Relaxed structures from a DFT study of interstitial H in amorphous In-Ga oxide (In:Ga = 1:2)

They can include metastable forms and reference structures, such as a clean host or a free molecule. Learned potentials proposed many of the starting structures, and made any amorphous part.

A periodic cell (Ga48HIn24O108, charge -1), relaxed in r2SCAN:
181
Lattice="13.1035 0 0 0 13.1035 0 0 0 13.1035" pbc="T T T"
O 5.482 1.197 0.075
In 9.39 10.269 0.108
O 3.149 12.808 0.08
Ga 4.539 6.154 0.31
O 6.477 6.557 0.851
O 0.653 11.278 0.888
O 8.542 8.587 0.974
O 5.896 9.491 1.018
Ga 3.313 1.27 1.075
O 6.055 3.539 1.148
O 10.822 0.764 1.155
O 8.627 2.88 1.243
O 3.625 7.704 1.207
In 7.861 4.956 1.375
In 6.946 1.641 1.544
H 1.456 8.743 1.492
Ga 4.124 9.477 1.502
O 11.16 10.025 1.472
Ga 0.434 3.119 1.639
Ga 11.728 5.36 1.552
O 9.828 5.849 1.642
O 9.12 11.707 1.588
O 11.639 3.413 1.723
Ga 6.912 8.132 1.756
Ga 10.204 2.346 2.011
O 4.26 5.333 2
In 10.258 7.949 2.032
O 1.699 1.863 2.056
O 0.452 4.828 2.348
O 12.166 7.091 2.261
In 11.041 12.014 2.348
O 6.867 12.94 2.521
O 4.155 0.947 2.629
Ga 0.667 7.986 2.568
Ga 5.276 3.909 2.833
O 3.266 10.227 2.914
In 1.278 11.108 2.893
Ga 3.601 6.743 3.023
Ga 8.141 11.819 3.118
O 6.928 4.906 3.426
O 7.604 7.717 3.375
O 12.689 12.465 3.401
O 1.822 6.865 3.491
O 4.848 8.137 3.496
O 0.228 9.452 3.615
Ga 2.78 1.597 3.745
O 6.481 2.385 3.671
O 9.654 2.277 3.775
O 3.747 3.296 3.772
O 2.098 12.716 3.938
In 5.621 0.426 4.095
Ga 0.614 5.482 4.107
O 10.074 8.684 4.061
O 7.489 10.42 4.099
O 9.718 12.318 4.151
Ga 4.305 9.64 4.479
In 6.247 6.641 4.558
In 8.052 3.479 4.722
O 4.328 5.917 4.654
Ga 8.34 8.836 4.742
O 4.952 11.463 4.743
Ga 0.382 0.144 4.881
O 1.302 1.827 4.871
O 12.457 4.08 4.943
In 11.908 8.901 4.991
O 12.71 6.793 5.094
O 9.75 5.141 5.189
Ga 3.626 4.358 5.268
O 3.99 0.953 5.368
In 10.154 1.051 5.351
O 1.813 4.68 5.386
O 7.146 12.878 5.447
O 2.861 9.867 5.676
Ga 6.549 11.053 5.731
In 3.073 12.047 5.678
Ga 0.722 3.236 5.837
O 11.559 10.865 5.753
Ga 9.844 11.352 5.808
O 7.689 7.457 5.944
O 5.717 9.272 5.857
O 12.124 0.953 5.989
Ga 11.35 4.914 6.138
O 8.676 10.048 6.34
O 1.011 12.231 6.32
O 8.677 2.18 6.409
O 7.277 4.794 6.363
Ga 8.713 5.988 6.425
O 4.63 3.648 6.607
Ga 0.317 7.14 6.814
Ga 4.545 1.823 6.875
O 12.735 8.815 6.915
O 9.484 12.763 6.927
Ga 7.684 0.466 7.124
O 2.112 7.469 7.218
O 5.119 6.528 7.265
Ga 5.814 8.301 7.403
Ga 2.665 9.275 7.376
In 12.902 10.905 7.385
O 12.549 5.689 7.506
O 0.496 2.828 7.608
O 10.709 3.89 7.566
O 6.744 11.41 7.637
O 3.665 12.023 7.638
O 6.035 1.195 7.717
Ga 12.689 1.245 7.776
Ga 6.184 5.019 7.829
Ga 3.371 6.337 7.936
O 9.718 6.307 7.899
O 2.54 4.731 8.102
O 3.202 1.65 8.171
Ga 9.563 2.549 8.168
Ga 8.255 10.269 8.222
O 4.244 8.97 8.333
O 7.138 8.793 8.543
O 1.519 10.198 8.49
O 11.076 1.446 8.589
Ga 2.609 13.096 8.75
O 0.698 0.094 8.833
O 8.39 1.194 8.84
In 0.553 4.535 8.911
O 9.74 9.217 8.95
In 5.129 11.386 9.035
O 11.646 11.425 8.984
O 5.673 3.815 9.075
Ga 10.512 4.999 9.143
O 7.115 6.027 9.166
In 3.66 3.356 9.273
In 8.673 7.478 9.282
In 10.228 12.953 9.529
O 8.707 11.518 9.552
In 6.551 1.919 9.695
O 9.166 3.751 9.654
O 3.757 6.563 9.73
Ga 11.016 9.99 9.978
O 11.996 4.133 10.115
O 0.752 6.285 10.162
Ga 4.209 8.417 10.247
O 12.515 8.927 10.227
Ga 1.105 9.662 10.197
O 3.467 12.246 10.161
O 6.216 12.87 10.419
O 10.368 6.417 10.468
O 2.145 3.99 10.628
O 5.259 9.961 10.553
Ga 0.384 13.044 10.708
O 4.625 2.155 10.775
Ga 2.405 5.897 10.842
O 2.475 8.66 10.864
Ga 7.811 12.194 11.026
O 1.735 1.081 11.123
In 6.519 5.946 11.13
O 11.793 0.318 11.185
O 7.97 7.686 11.342
O 0.915 11.261 11.29
In 12.318 7.054 11.396
O 9.142 0.278 11.486
O 7.139 2.786 11.537
Ga 8.81 3.484 11.475
In 4.454 0.223 11.601
O 5.171 7.565 11.711
O 10.85 10.627 11.739
Ga 1.92 2.682 11.935
Ga 11.977 3.794 11.932
O 10.419 2.775 12.129
O 5.065 4.857 12.084
In 6.477 9.172 12.051
Ga 9.441 6.785 12.152
O 7.68 10.823 12.191
O 8.42 5.176 12.273
Ga 10.583 0.909 12.434
Ga 5.296 3.019 12.47
O 2.718 6.317 12.55
O 0.488 8.272 12.61
O 10.737 7.919 12.735
O 0.336 3.024 12.825
O 11.955 5.411 12.778
Ga 2.333 8.15 12.811
Ga 2.065 11.414 12.81
In 12.451 9.934 12.942
O 3.347 2.756 13.082
O 3.093 9.92 13.088

A periodic cell (Ga48HIn24O108, charge -1), relaxed in HSE06:
181
Lattice="13.1035 0 0 0 13.1035 0 0 0 13.1035" pbc="T T T"
O 5.542 1.204 0.056
In 9.386 10.288 0.118
O 3.149 12.82 0.068
Ga 4.531 6.143 0.32
O 6.494 6.544 0.835
O 0.673 11.261 0.886
O 8.574 8.591 0.965
O 5.898 9.476 0.991
O 10.795 0.756 1.145
Ga 3.263 1.263 1.094
O 6.067 3.543 1.157
O 3.627 7.697 1.199
O 8.623 2.878 1.256
In 7.876 4.95 1.382
H 1.457 8.746 1.495
Ga 4.132 9.46 1.509
O 11.156 10.044 1.475
In 6.945 1.649 1.557
Ga 0.423 3.123 1.631
Ga 11.72 5.357 1.551
O 9.11 11.693 1.613
O 11.635 3.403 1.713
O 9.829 5.845 1.677
Ga 6.938 8.129 1.708
Ga 10.201 2.343 2.012
O 4.272 5.337 2.007
In 10.267 7.943 2.029
O 1.682 1.869 2.066
O 12.167 7.095 2.244
O 0.425 4.821 2.356
In 11.028 12.022 2.354
O 6.874 12.962 2.546
O 4.136 0.931 2.628
Ga 0.667 7.977 2.572
Ga 5.291 3.913 2.836
O 3.268 10.233 2.905
In 1.276 11.1 2.891
Ga 3.6 6.74 3.025
Ga 8.137 11.833 3.142
O 6.942 4.913 3.432
O 7.576 7.764 3.353
O 12.681 12.457 3.394
O 1.823 6.847 3.473
O 4.816 8.145 3.491
O 0.233 9.448 3.613
O 6.482 2.392 3.68
Ga 2.784 1.592 3.76
O 9.657 2.283 3.777
O 3.76 3.288 3.759
O 2.084 12.695 3.951
In 5.61 0.431 4.097
Ga 0.613 5.476 4.107
O 10.077 8.671 4.053
O 7.507 10.445 4.146
O 9.718 12.331 4.157
In 6.248 6.67 4.521
Ga 4.287 9.644 4.479
O 4.353 5.912 4.646
In 8.053 3.487 4.727
Ga 8.348 8.841 4.742
O 4.932 11.461 4.755
Ga 0.376 0.131 4.879
O 1.305 1.812 4.877
O 12.468 4.079 4.954
In 11.903 8.913 4.976
O 12.726 6.803 5.073
Ga 3.635 4.355 5.249
O 9.755 5.122 5.205
In 10.166 1.061 5.342
O 3.986 0.943 5.369
O 1.823 4.664 5.365
O 7.11 12.884 5.47
O 2.856 9.872 5.687
Ga 6.517 11.054 5.744
In 3.056 12.044 5.693
Ga 0.734 3.229 5.833
O 5.706 9.247 5.837
O 11.543 10.861 5.756
Ga 9.831 11.359 5.816
O 7.703 7.435 5.895
O 12.124 0.959 5.984
Ga 11.351 4.891 6.144
O 0.989 12.216 6.321
O 8.691 2.193 6.397
O 7.296 4.778 6.403
Ga 8.715 5.983 6.423
O 8.713 10.028 6.363
O 4.602 3.629 6.588
Ga 0.311 7.141 6.791
Ga 4.54 1.82 6.876
O 12.727 8.812 6.89
O 9.472 12.789 6.901
Ga 7.7 0.542 7.09
O 2.103 7.457 7.208
O 5.122 6.521 7.293
Ga 5.783 8.31 7.4
Ga 2.643 9.262 7.374
In 12.886 10.889 7.378
O 12.55 5.693 7.491
O 0.489 2.836 7.603
O 10.717 3.889 7.579
O 6.693 11.322 7.636
O 6.031 1.185 7.715
O 3.638 12.033 7.652
Ga 12.69 1.251 7.772
Ga 6.211 5.04 7.865
Ga 3.368 6.34 7.943
O 9.701 6.302 7.908
O 2.531 4.739 8.121
O 3.206 1.658 8.179
Ga 9.578 2.554 8.183
Ga 8.237 10.242 8.221
O 4.217 8.942 8.324
O 7.143 8.742 8.515
O 1.493 10.175 8.485
O 11.075 1.427 8.583
Ga 2.605 0.015 8.768
O 0.697 0.108 8.837
O 8.383 1.225 8.826
In 0.548 4.549 8.902
O 5.659 3.79 9.036
O 9.705 9.213 9.015
In 5.121 11.426 9.038
O 11.631 11.403 8.977
Ga 10.518 5.008 9.148
O 7.123 5.997 9.232
In 3.66 3.36 9.268
In 8.663 7.46 9.292
O 8.685 11.542 9.507
In 10.231 12.939 9.517
In 6.547 1.928 9.688
O 9.189 3.757 9.66
O 3.735 6.572 9.734
Ga 11.019 9.975 9.993
O 12.007 4.136 10.112
O 0.743 6.269 10.185
Ga 4.201 8.418 10.237
O 12.518 8.921 10.234
Ga 1.099 9.667 10.204
O 3.489 12.289 10.17
O 6.218 12.88 10.422
O 10.379 6.42 10.469
O 5.261 9.962 10.512
O 2.166 3.99 10.634
Ga 0.385 13.048 10.71
O 4.635 2.168 10.777
Ga 2.403 5.889 10.844
O 2.478 8.679 10.867
Ga 7.815 12.196 11.001
O 1.718 1.096 11.12
O 11.792 0.301 11.185
In 6.539 5.972 11.193
O 0.938 11.274 11.284
In 12.327 7.055 11.414
O 7.974 7.693 11.355
O 9.157 0.261 11.462
O 7.148 2.813 11.511
Ga 8.818 3.499 11.469
In 4.471 0.253 11.616
O 5.181 7.586 11.692
O 10.858 10.599 11.759
Ga 1.93 2.686 11.934
Ga 11.982 3.795 11.927
In 6.465 9.199 12.019
O 10.424 2.774 12.12
O 5.081 4.861 12.101
Ga 9.453 6.795 12.14
O 7.697 10.818 12.162
O 8.445 5.183 12.287
Ga 10.582 0.91 12.42
Ga 5.319 3.019 12.472
O 2.727 6.327 12.543
O 0.497 8.289 12.608
O 10.759 7.895 12.747
O 0.347 3.038 12.821
O 11.954 5.403 12.78
Ga 2.342 8.157 12.803
Ga 2.08 11.409 12.808
In 12.452 9.928 12.97
O 3.357 2.722 13.08
O 3.105 9.919 13.094

A periodic cell (Ga48HIn24O108, charge +1), relaxed in r2SCAN:
181
Lattice="13.1035 0 0 0 13.1035 0 0 0 13.1035" pbc="T T T"
O 3.326 2.78 0.001
O 3.117 9.981 0.039
O 3.1 12.825 0.047
O 5.429 1.175 0.101
In 9.304 10.323 0.197
Ga 4.531 6.142 0.285
O 0.698 8.238 0.474
O 8.599 8.415 0.807
O 6.42 6.55 0.891
O 0.564 11.174 0.854
O 5.974 9.506 1.027
Ga 3.369 1.25 1.055
O 6.011 3.502 1.148
O 10.883 0.823 1.185
O 3.66 7.764 1.239
O 8.63 2.885 1.287
In 7.723 4.881 1.301
Ga 11.455 5.35 1.325
O 9.664 5.958 1.335
Ga 4.203 9.544 1.514
In 6.934 1.615 1.551
Ga 0.404 2.941 1.584
O 11.035 9.903 1.557
Ga 6.94 8.109 1.743
O 9.116 11.75 1.666
O 11.691 3.536 1.841
O 1.688 1.722 2.011
Ga 10.226 2.377 2.048
O 4.175 5.312 1.966
H 1.902 4.707 2.213
In 10.168 7.936 2.238
O 12.051 6.793 2.338
Ga 0.525 7.822 2.289
O 0.976 4.518 2.448
In 11.056 11.992 2.36
O 4.175 0.958 2.635
O 6.869 12.93 2.556
Ga 5.239 3.899 2.834
In 1.307 11.097 2.835
O 3.27 10.174 2.935
Ga 3.65 6.791 2.995
O 1.794 6.841 3.215
Ga 8.157 11.871 3.237
O 7.782 7.756 3.318
O 0.234 9.336 3.293
O 6.902 4.917 3.39
O 12.722 12.39 3.388
O 4.95 8.153 3.489
Ga 2.77 1.57 3.723
O 6.474 2.396 3.671
O 9.684 2.297 3.803
O 3.713 3.307 3.767
O 2.11 12.69 3.926
In 5.618 0.441 4.12
Ga 0.667 5.549 4.152
O 10.17 8.666 4.192
O 7.556 10.418 4.196
O 9.77 12.312 4.192
In 6.302 6.662 4.501
Ga 4.325 9.626 4.511
O 4.343 5.952 4.613
In 8.037 3.463 4.732
O 4.959 11.452 4.741
O 1.273 1.831 4.808
Ga 8.416 8.85 4.834
Ga 0.387 0.118 4.868
O 12.504 4.185 4.881
In 12.097 8.975 4.942
O 12.858 6.913 5.071
O 9.754 5.158 5.16
Ga 3.66 4.388 5.263
O 3.981 0.964 5.373
In 10.146 1.039 5.379
O 1.852 4.73 5.414
O 7.165 12.866 5.438
O 2.854 9.844 5.68
O 11.668 10.907 5.727
In 3.079 12.04 5.675
Ga 0.745 3.259 5.772
Ga 6.53 11.056 5.758
Ga 9.928 11.323 5.845
O 7.681 7.454 5.917
O 5.711 9.284 5.915
O 12.132 0.948 5.956
Ga 11.333 4.886 6.123
O 7.28 4.795 6.336
O 1.032 12.226 6.312
O 8.661 2.152 6.416
Ga 8.713 5.987 6.417
O 8.839 9.975 6.426
O 4.679 3.672 6.586
Ga 0.326 7.167 6.841
Ga 4.557 1.843 6.875
O 12.78 8.858 6.93
O 9.513 12.726 6.95
Ga 7.679 0.388 7.159
O 2.12 7.468 7.245
O 5.111 6.525 7.285
Ga 2.677 9.27 7.391
In 12.925 10.947 7.437
O 0.488 2.853 7.538
O 10.696 3.857 7.533
O 12.541 5.696 7.465
Ga 5.832 8.286 7.452
O 6.815 11.418 7.646
O 3.671 12.009 7.631
O 6.035 1.178 7.717
Ga 12.702 1.263 7.735
Ga 6.164 4.985 7.797
O 9.717 6.301 7.879
Ga 3.376 6.34 7.965
O 2.56 4.724 8.127
O 3.205 1.672 8.157
Ga 9.551 2.503 8.153
Ga 8.34 10.228 8.263
O 4.244 8.964 8.37
O 1.52 10.166 8.53
O 11.086 1.424 8.558
O 7.19 8.782 8.566
Ga 2.625 0.013 8.742
O 0.693 0.087 8.785
O 8.395 1.142 8.852
In 0.564 4.538 8.861
In 5.148 11.381 9.02
O 5.665 3.809 9.085
Ga 10.474 4.963 9.105
O 7.111 6.024 9.132
O 9.822 9.165 9.09
O 11.709 11.368 9.104
In 3.649 3.343 9.317
In 8.714 7.43 9.348
In 10.264 12.948 9.549
O 9.152 3.701 9.633
O 8.767 11.482 9.591
In 6.556 1.907 9.692
O 3.693 6.602 9.768
O 12.014 4.11 10.055
O 3.493 12.245 10.129
O 0.717 6.324 10.151
Ga 11.015 10.007 10.156
Ga 4.154 8.424 10.288
Ga 1.146 9.779 10.259
O 6.235 12.855 10.414
O 10.301 6.313 10.456
O 5.206 9.966 10.571
O 2.115 4.02 10.656
O 12.601 9.023 10.747
Ga 0.395 13.099 10.673
O 4.62 2.133 10.79
Ga 2.358 5.908 10.878
O 1.769 1.143 10.986
O 2.4 8.662 10.993
Ga 7.834 12.196 11.027
In 6.49 5.933 11.078
O 11.811 0.394 11.179
In 12.161 6.893 11.255
O 0.989 11.372 11.257
O 7.942 7.696 11.373
O 9.166 0.265 11.512
Ga 8.782 3.514 11.458
In 4.466 0.178 11.592
O 7.136 2.745 11.558
O 5.138 7.561 11.742
Ga 11.995 3.689 11.836
Ga 1.932 2.666 11.928
O 10.798 10.672 11.883
In 6.464 9.178 12.017
O 5.063 4.845 12.077
O 10.393 2.802 12.16
O 8.319 5.189 12.25
O 7.637 10.849 12.221
Ga 10.591 0.922 12.453
Ga 5.276 3.001 12.452
Ga 9.276 6.926 12.495
O 2.705 6.328 12.586
O 12.078 5.306 12.709
O 10.899 7.842 12.679
O 0.292 2.881 12.798
Ga 2.008 11.426 12.836
Ga 2.437 8.178 12.882
In 12.34 9.701 13.006

A periodic cell (Ga48HIn24O108, charge +1), relaxed in HSE06:
181
Lattice="13.1035 0 0 0 13.1035 0 0 0 13.1035" pbc="T T T"
O 3.332 2.767 0.005
O 3.142 9.977 0.037
O 3.123 12.831 0.038
O 5.45 1.192 0.11
In 9.311 10.333 0.185
Ga 4.525 6.139 0.298
O 0.711 8.258 0.476
O 8.629 8.443 0.817
O 0.603 11.172 0.846
O 6.433 6.547 0.878
O 5.972 9.494 1.007
Ga 3.364 1.246 1.063
O 10.856 0.818 1.18
O 6.023 3.515 1.16
O 3.661 7.758 1.234
O 8.626 2.889 1.299
In 7.732 4.889 1.312
Ga 11.447 5.345 1.329
O 9.664 5.962 1.337
Ga 4.208 9.529 1.523
O 11.06 9.934 1.537
In 6.93 1.633 1.57
Ga 0.405 2.944 1.578
Ga 6.971 8.113 1.7
O 9.112 11.721 1.678
O 11.688 3.53 1.838
O 1.686 1.726 2.013
O 4.184 5.319 1.975
Ga 10.219 2.376 2.052
H 1.885 4.718 2.208
In 10.215 7.96 2.181
O 12.057 6.799 2.312
Ga 0.533 7.821 2.285
O 0.967 4.516 2.448
In 11.042 12 2.365
O 4.16 0.934 2.644
O 6.881 12.957 2.574
Ga 5.251 3.913 2.842
In 1.302 11.093 2.833
O 3.265 10.186 2.924
Ga 3.644 6.789 3.001
O 1.792 6.826 3.203
Ga 8.151 11.873 3.239
O 7.725 7.789 3.313
O 0.238 9.331 3.293
O 6.913 4.923 3.403
O 12.71 12.384 3.381
O 4.899 8.161 3.498
Ga 2.769 1.563 3.729
O 6.476 2.403 3.683
O 9.684 2.307 3.809
O 3.726 3.297 3.756
O 2.092 12.671 3.942
In 5.61 0.443 4.124
O 10.165 8.654 4.144
Ga 0.671 5.538 4.154
O 7.57 10.439 4.228
O 9.762 12.326 4.187
In 6.294 6.693 4.475
Ga 4.301 9.635 4.514
O 4.363 5.938 4.606
In 8.032 3.47 4.746
O 1.275 1.817 4.814
Ga 8.42 8.845 4.818
O 4.941 11.45 4.756
Ga 0.379 0.106 4.867
O 12.513 4.18 4.894
In 12.077 8.968 4.917
O 12.868 6.913 5.045
Ga 3.668 4.378 5.249
O 9.762 5.143 5.189
O 3.979 0.953 5.378
In 10.153 1.044 5.368
O 1.861 4.713 5.397
O 7.131 12.871 5.456
O 2.845 9.855 5.691
O 11.641 10.887 5.716
In 3.063 12.042 5.691
Ga 0.754 3.25 5.772
Ga 6.508 11.054 5.767
Ga 9.908 11.327 5.837
O 7.7 7.431 5.881
O 5.701 9.263 5.9
O 12.129 0.953 5.952
Ga 11.338 4.863 6.136
O 1.005 12.216 6.319
O 8.675 2.155 6.41
O 7.304 4.772 6.387
Ga 8.717 5.981 6.429
O 8.859 9.958 6.428
O 4.656 3.654 6.575
Ga 0.326 7.165 6.81
Ga 4.554 1.84 6.878
O 12.769 8.848 6.891
O 9.498 12.743 6.919
Ga 7.693 0.451 7.13
O 2.114 7.456 7.231
O 5.116 6.518 7.314
Ga 2.659 9.258 7.389
In 12.905 10.919 7.414
O 0.476 2.859 7.536
O 12.546 5.702 7.45
Ga 5.805 8.296 7.451
O 10.699 3.86 7.556
O 6.778 11.357 7.647
O 3.647 12.013 7.644
O 6.032 1.169 7.719
Ga 12.704 1.261 7.733
Ga 6.188 5.005 7.837
O 9.697 6.293 7.912
Ga 3.373 6.343 7.972
O 2.547 4.734 8.149
O 3.211 1.676 8.168
Ga 9.564 2.503 8.167
Ga 8.323 10.211 8.252
O 4.218 8.939 8.362
O 7.192 8.746 8.541
O 1.486 10.137 8.52
O 11.086 1.403 8.554
Ga 2.623 0.028 8.757
O 0.699 0.108 8.798
O 8.388 1.164 8.841
In 0.553 4.551 8.853
In 5.146 11.416 9.021
O 5.651 3.784 9.057
Ga 10.462 4.969 9.126
O 9.795 9.159 9.125
O 11.7 11.347 9.083
O 7.112 6.002 9.197
In 3.646 3.347 9.313
In 8.695 7.427 9.362
In 10.275 12.932 9.545
O 9.166 3.698 9.648
O 8.758 11.497 9.551
In 6.551 1.913 9.686
O 3.673 6.61 9.772
O 12.014 4.13 10.058
O 3.517 12.282 10.136
O 0.706 6.311 10.175
Ga 11.019 9.994 10.153
Ga 4.149 8.426 10.28
Ga 1.143 9.781 10.259
O 6.24 12.865 10.421
O 10.294 6.326 10.494
O 5.216 9.963 10.53
O 2.13 4.018 10.662
Ga 0.403 13.101 10.682
O 4.626 2.147 10.796
O 12.604 9.022 10.754
Ga 2.356 5.902 10.88
O 1.761 1.147 11.007
O 2.404 8.678 10.994
Ga 7.842 12.194 11.003
In 6.506 5.962 11.139
O 11.816 0.373 11.183
In 12.168 6.896 11.274
O 1.01 11.374 11.255
O 7.947 7.699 11.396
O 9.184 0.245 11.492
O 7.137 2.746 11.545
Ga 8.78 3.51 11.462
In 4.484 0.207 11.601
O 5.146 7.581 11.727
Ga 11.994 3.694 11.835
Ga 1.941 2.671 11.932
O 10.805 10.652 11.88
In 6.453 9.2 11.997
O 5.077 4.853 12.095
O 10.398 2.794 12.152
O 7.657 10.84 12.19
O 8.332 5.181 12.26
Ga 10.593 0.919 12.444
Ga 5.287 3.007 12.457
Ga 9.313 6.898 12.452
O 2.714 6.337 12.579
O 12.059 5.302 12.712
O 10.914 7.834 12.702
O 0.299 2.901 12.796
Ga 2.042 11.423 12.829
Ga 2.446 8.184 12.878
In 12.362 9.725 13.005

A periodic cell (Ga48HIn24O108, charge +1), relaxed in r2SCAN:
181
Lattice="13.1035 0 0 0 13.1035 0 0 0 13.1035" pbc="T T T"
O 3.091 10.022 0.002
O 3.07 12.88 0.045
O 5.417 1.164 0.079
Ga 4.25 6.129 0.083
In 9.304 10.38 0.182
O 0.656 8.299 0.445
O 0.561 11.245 0.845
O 8.543 8.62 1.002
O 5.922 9.506 1.035
O 10.884 0.74 1.139
Ga 3.333 1.305 1.056
O 6.079 3.499 1.129
O 6.631 6.582 1.107
O 3.584 7.766 1.141
O 8.632 2.764 1.235
O 9.759 5.949 1.26
In 7.919 4.801 1.356
In 6.92 1.552 1.522
Ga 11.739 5.329 1.475
Ga 4.148 9.539 1.484
O 11.066 9.997 1.525
Ga 0.415 3.089 1.619
H 5.855 6.168 1.59
O 11.596 3.428 1.712
O 9.093 11.791 1.665
O 4.465 5.477 1.879
Ga 6.96 8.283 1.937
O 1.703 1.866 2.045
Ga 10.22 2.277 2.02
In 10.209 7.996 2.125
O 0.457 4.812 2.28
O 12.031 6.978 2.315
Ga 0.565 7.875 2.284
In 11.054 12.005 2.36
O 4.18 0.994 2.614
O 6.832 12.884 2.552
Ga 5.344 3.845 2.83
In 1.293 11.146 2.827
Ga 3.66 6.812 2.945
O 3.238 10.182 2.908
O 1.836 6.882 3.189
Ga 8.15 11.853 3.238
O 0.26 9.386 3.288
O 6.96 4.887 3.416
O 4.952 8.184 3.402
O 12.719 12.448 3.386
O 7.724 7.726 3.474
Ga 2.788 1.615 3.718
O 6.498 2.37 3.666
O 3.753 3.37 3.685
O 9.673 2.264 3.784
O 2.125 12.725 3.906
Ga 0.64 5.52 4.018
In 5.611 0.424 4.109
O 10.157 8.679 4.138
O 7.565 10.398 4.21
O 9.762 12.304 4.192
Ga 4.309 9.618 4.471
O 4.347 5.987 4.577
In 6.313 6.62 4.603
O 4.952 11.437 4.721
O 1.318 1.846 4.843
In 8.065 3.453 4.75
Ga 0.407 0.147 4.861
O 12.463 4.125 4.895
Ga 8.442 8.822 4.881
In 12.081 8.946 4.883
O 12.879 6.889 4.989
Ga 3.644 4.416 5.198
O 9.735 5.151 5.224
O 3.986 0.978 5.345
O 1.832 4.729 5.309
In 10.168 1.026 5.362
O 7.153 12.846 5.435
O 2.856 9.845 5.657
O 11.665 10.889 5.687
Ga 6.512 11.034 5.748
In 3.079 12.041 5.654
Ga 0.738 3.278 5.773
Ga 9.93 11.312 5.836
O 5.7 9.24 5.881
O 12.146 0.952 5.954
O 7.694 7.447 6.034
Ga 11.334 4.848 6.138
O 1.039 12.226 6.296
O 8.682 2.147 6.406
O 7.264 4.795 6.363
O 8.87 9.951 6.446
O 4.626 3.693 6.546
Ga 8.719 5.968 6.508
Ga 0.36 7.144 6.745
Ga 4.547 1.867 6.846
O 12.798 8.831 6.861
O 9.513 12.722 6.935
Ga 7.687 0.405 7.127
O 2.142 7.468 7.203
O 5.112 6.524 7.276
O 12.551 5.701 7.406
Ga 5.848 8.284 7.441
Ga 2.69 9.27 7.368
In 12.921 10.913 7.381
O 0.489 2.854 7.544
O 10.688 3.866 7.58
O 6.782 11.357 7.634
O 3.685 11.98 7.611
O 6.04 1.202 7.663
Ga 12.71 1.256 7.73
Ga 6.15 4.99 7.825
Ga 3.371 6.325 7.931
O 9.69 6.278 8.002
O 3.208 1.644 8.134
O 2.514 4.738 8.122
Ga 9.551 2.492 8.157
Ga 8.328 10.207 8.26
O 4.256 8.992 8.369
O 11.088 1.414 8.545
O 1.514 10.162 8.496
O 7.17 8.772 8.604
Ga 2.633 13.08 8.707
O 0.705 0.086 8.775
O 8.378 1.133 8.83
In 0.491 4.541 8.841
In 5.13 11.297 9.03
O 11.693 11.336 9.045
O 5.612 3.788 9.06
O 9.793 9.136 9.138
Ga 10.432 4.935 9.184
O 7.073 6.013 9.183
In 3.592 3.322 9.299
In 8.664 7.432 9.429
In 10.262 12.925 9.514
O 9.113 3.667 9.65
O 8.754 11.481 9.556
In 6.513 1.877 9.653
O 3.674 6.609 9.745
O 11.976 4.138 10.097
O 0.638 6.363 10.08
Ga 11.007 10.012 10.147
O 3.472 12.2 10.119
Ga 1.14 9.808 10.229
Ga 4.157 8.392 10.293
O 6.202 12.821 10.388
O 2.07 4.034 10.627
O 10.259 6.292 10.594
O 5.234 9.878 10.613
Ga 0.403 0.019 10.657
O 12.602 9.049 10.748
O 4.589 2.12 10.766
Ga 2.271 5.927 10.771
O 1.769 1.165 10.994
O 2.389 8.671 10.954
Ga 7.814 12.177 10.997
O 11.804 0.363 11.135
In 6.516 5.858 11.14
O 0.974 11.385 11.245
In 12.18 6.949 11.323
O 9.143 0.258 11.481
O 7.085 2.705 11.519
Ga 8.761 3.397 11.47
O 7.939 7.587 11.502
In 4.431 0.176 11.572
O 5.099 7.471 11.826
O 10.791 10.732 11.85
Ga 1.91 2.699 11.929
Ga 11.968 3.724 11.9
O 10.397 2.75 12.124
O 5.011 4.816 12.063
In 6.484 9.102 12.089
O 7.63 10.812 12.171
O 8.301 5.064 12.273
Ga 10.595 0.875 12.421
Ga 5.275 2.974 12.445
Ga 9.427 6.699 12.416
O 2.513 6.34 12.504
O 12.047 5.359 12.737
O 10.836 7.93 12.683
O 0.302 2.936 12.812
Ga 2.361 8.243 12.83
Ga 1.994 11.476 12.825
In 12.343 9.8 12.98
O 3.332 2.812 13.081
